Relaxed surfaces of WMo3N6 (P63/mcm)

Miller indices refer to the conventional cell with roughly a = 4.9 Å, c = 10.2 Å. A slab's termination, or an adsorbate's site, needn't be the most stable one. Unless it was free, the lattice is the bulk crystal's, which may come from another functional.

A (0001) slab with N4W2 beyond the crystal's formula (Mo12N28W6), relaxed in r2SCAN:
46
Lattice="4.9635 0 0 0 8.597 0 0 0 27.249" pbc="T T F"
N 4.962 0.005 7.032
N 2.481 4.293 7.032
W 0.001 0.001 8.709
W 2.482 4.298 8.709
N 3.326 0.001 9.834
N 0.819 1.419 9.834
N 3.301 2.88 9.834
N 0.844 4.298 9.834
N 3.301 5.717 9.833
N 0.819 7.179 9.833
Mo 1.687 0 11.111
Mo 4.12 1.461 11.111
Mo 1.638 2.837 11.111
Mo 4.169 4.298 11.111
Mo 1.638 5.759 11.111
Mo 4.12 7.136 11.111
N 3.364 0 12.382
N 0.8 1.385 12.382
N 3.282 2.913 12.382
N 0.882 4.299 12.382
N 3.282 5.684 12.382
N 0.8 7.212 12.382
W 0 0 13.624
W 2.482 4.299 13.624
N 1.599 0 14.867
N 4.164 1.385 14.867
N 1.682 2.913 14.867
N 4.081 4.298 14.867
N 1.682 5.684 14.867
N 4.163 7.212 14.867
Mo 3.276 0 16.138
Mo 0.843 1.461 16.138
Mo 3.325 2.838 16.138
Mo 0.794 4.299 16.138
Mo 3.325 5.76 16.138
Mo 0.843 7.136 16.138
N 1.638 -0.001 17.415
N 4.144 1.418 17.416
N 1.663 2.88 17.416
N 4.119 4.299 17.415
N 1.662 5.717 17.415
N 4.144 7.178 17.415
W 2.481 4.299 18.54
W 4.963 8.596 18.54
N 2.483 4.304 20.217
N 0.001 8.592 20.217
